Relaxed structures: Fm-3m MnSe(100) on Cmm2 V2MoO8(010)

1 cell of MnSe(100) on 2 of V2MoO8(010), with [011] along [001]; the film is strained by +4.7% and −4.2% in the plane and −0.1% along its normal. The learned potential PET-MAD placed the film on the substrate, for up to three pairs of terminations. DFT then relaxed up to 6 Å on each side of the interface, with the rest of the substrate held and the rest of the film rigid, and the same atoms of each slab alone.

The interface (18 Mn, 6 Mo, 48 O, 18 Se and 12 V atoms), relaxed in r2SCAN+rVV10:
102
Lattice="0 3.9991 0 -7.3084 0 0 0 0 64.8" pbc="T T F"
O -5.604 3.449 6.676
O -1.95 3.449 6.676
O -3.72 1.367 6.843
O -0.066 1.367 6.843
V -7.241 3.779 7.081
V -3.586 3.779 7.081
O -3.655 3.598 8.815
O -0.001 3.598 8.815
O -3.74 1.61 10.687
O -0.086 1.61 10.687
O -5.537 3.528 10.693
O -1.883 3.528 10.693
Mo -3.784 3.913 10.685
Mo -0.129 3.913 10.685
O -3.654 3.604 12.552
O 0 3.604 12.552
O -3.654 1.577 14.276
O 0 1.577 14.276
V -3.654 3.973 14.284
V 0 3.973 14.284
O -5.481 3.65 14.686
O -1.827 3.65 14.686
O -3.654 3.65 16.263
O 0 3.65 16.263
O -5.481 1.577 16.673
O -1.827 1.577 16.673
V -5.481 3.973 16.665
V -1.827 3.973 16.665
O -5.481 3.604 18.397
O -1.827 3.604 18.397
O -5.481 1.603 20.274
O -1.827 1.603 20.274
O -3.654 3.535 20.274
O 0 3.535 20.274
Mo -5.481 3.897 20.274
Mo -1.827 3.897 20.274
O -5.481 3.604 22.151
O -1.827 3.604 22.151
O -5.481 1.577 23.875
O -1.827 1.577 23.875
V -5.481 3.973 23.883
V -1.827 3.973 23.883
O -3.654 3.65 24.285
O 0 3.65 24.285
O -5.481 3.65 25.862
O -1.827 3.65 25.862
O -3.654 1.577 26.272
O 0 1.577 26.272
V -3.654 3.973 26.264
V 0 3.973 26.264
O -3.654 3.604 27.997
O 0 3.604 27.997
Mo -3.656 3.846 29.832
Mo -0.002 3.847 29.831
O -3.655 1.55 29.926
O -0.003 1.55 29.925
O -5.484 3.454 29.932
O -1.829 3.455 29.931
O -3.661 3.599 31.867
O -0.009 3.601 31.867
V -3.68 3.717 33.519
V -0.026 3.718 33.518
O -3.672 1.377 33.898
O -0.022 1.38 33.898
O -5.493 3.363 33.859
O -1.837 3.362 33.858
Mn -5.481 1.756 35.336
Mn -1.815 1.767 35.335
Se -3.647 3.332 36.385
Se -7.302 3.356 36.385
Mn -7.261 3.402 38.925
Mn -3.605 3.403 38.923
Se -5.442 1.393 39.135
Se -1.789 1.395 39.136
Mn -5.427 1.397 41.689
Mn -1.772 1.397 41.689
Se -7.254 3.397 41.689
Se -3.6 3.397 41.689
Se -5.431 1.397 44.386
Se -1.777 1.397 44.386
Mn -7.258 3.397 44.386
Mn -3.604 3.397 44.386
Mn -5.436 1.397 47.082
Mn -1.781 1.397 47.082
Se -7.263 3.397 47.082
Se -3.608 3.397 47.082
Se -5.44 1.397 49.779
Se -1.786 1.397 49.779
Mn -7.267 3.397 49.779
Mn -3.613 3.397 49.779
Mn -5.444 1.397 52.475
Mn -1.79 1.397 52.475
Se -7.271 3.397 52.475
Se -3.617 3.397 52.475
Se -5.443 1.394 55.168
Se -1.789 1.394 55.167
Mn -7.27 3.397 55.279
Mn -3.615 3.397 55.279
Mn -5.449 1.395 57.805
Mn -1.795 1.395 57.804
Se -7.273 3.39 58.02
Se -3.622 3.391 58.019

The strained slab of Fm-3m MnSe(100) alone (18 Mn and 18 Se atoms), relaxed in r2SCAN+rVV10:
36
Lattice="0 3.9991 0 -7.3084 0 0 0 0 35.84" pbc="T T F"
Se -7.26 3.437 7.015
Se -3.605 3.437 7.015
Mn -5.407 1.438 7.263
Mn -1.753 1.438 7.263
Mn -7.304 3.435 9.718
Mn -3.65 3.435 9.718
Se -5.463 1.435 9.848
Se -1.809 1.435 9.848
Mn -5.442 1.437 12.527
Mn -1.788 1.437 12.527
Se -7.269 3.437 12.527
Se -3.615 3.437 12.527
Se -5.447 1.437 15.223
Se -1.793 1.437 15.223
Mn -7.274 3.437 15.223
Mn -3.62 3.437 15.223
Mn -5.451 1.437 17.92
Mn -1.797 1.437 17.92
Se -7.278 3.437 17.92
Se -3.624 3.437 17.92
Se -5.456 1.437 20.616
Se -1.801 1.437 20.616
Mn -7.283 3.437 20.616
Mn -3.628 3.437 20.616
Mn -5.46 1.437 23.313
Mn -1.806 1.437 23.313
Se -7.287 3.437 23.313
Se -3.633 3.437 23.313
Se -5.459 1.434 26.005
Se -1.805 1.434 26.005
Mn -7.286 3.437 26.116
Mn -3.631 3.437 26.117
Mn -5.465 1.435 28.642
Mn -1.811 1.435 28.642
Se -7.289 3.43 28.857
Se -3.637 3.43 28.857
